Relaxed surfaces of NbZn2Al (P4/mmm)

Miller indices refer to the conventional cell with roughly a = 3.9 Å, c = 4.0 Å. A slab's termination, or an adsorbate's site, needn't be the most stable one. Unless it was free, the lattice is the bulk crystal's, which may come from another functional.

A (111) slab (4 Al, 4 Nb and 8 Zn atoms), relaxed in RPBE:
16
Lattice="5.5857 0 0 2.7929 4.9113 0 0 0 21.672" pbc="T T F"
Al 2.793 0.024 7.226
Zn 1.415 2.427 7.211
Zn 4.171 2.427 7.211
Nb 2.793 4.893 7.547
Zn 1.418 0.863 9.681
Zn 4.168 0.863 9.681
Al 2.793 3.283 9.687
Nb 5.586 3.303 9.69
Nb 2.793 1.755 11.982
Al 5.586 1.775 11.985
Zn 4.211 4.195 11.991
Zn 6.961 4.195 11.991
Nb 5.586 0.165 14.125
Al 2.793 0.123 14.446
Zn 4.208 2.631 14.461
Zn 6.963 2.631 14.461

A (111) slab with O added as an adsorbate (4 Al, 4 Nb, 1 O and 8 Zn atoms), relaxed in RPBE with the first 8 atoms held:
17
Lattice="5.5857 0 0 2.7929 4.9113 0 0 0 21.672" pbc="T T F"
Al 2.793 0.024 5.976
Zn 1.415 2.427 5.961
Zn 4.171 2.427 5.961
Nb 2.793 4.893 6.297
Zn 1.418 0.863 8.431
Zn 4.168 0.863 8.431
Al 2.793 3.283 8.437
Nb 5.586 3.303 8.44
Al 5.577 1.743 10.704
Zn 4.217 4.164 10.726
Zn 6.953 4.189 10.725
Nb 2.79 1.726 10.774
Nb 0.115 0.089 12.976
Zn 6.991 2.63 13.019
Al 2.997 0.118 13.237
Zn 4.3 2.411 13.251
O 4.335 4.394 14.162

A (111) slab with O added as an adsorbate (4 Al, 4 Nb, 1 O and 8 Zn atoms), relaxed in RPBE with the first 8 atoms held:
17
Lattice="5.5857 0 0 2.7929 4.9113 0 0 0 21.672" pbc="T T F"
Al 2.793 0.024 5.976
Zn 1.415 2.427 5.961
Zn 4.171 2.427 5.961
Nb 2.793 4.893 6.297
Zn 1.418 0.863 8.431
Zn 4.168 0.863 8.431
Al 2.793 3.283 8.437
Nb 5.586 3.303 8.44
Nb 2.786 1.717 10.732
Al 5.591 1.75 10.736
Zn 6.993 4.193 10.694
Zn 4.22 4.182 10.782
Nb 5.686 0.204 13.029
Zn 4.21 2.593 13.042
Zn 6.965 2.775 13.159
Al 2.92 0.163 13.259
O 1.486 0.769 14.25
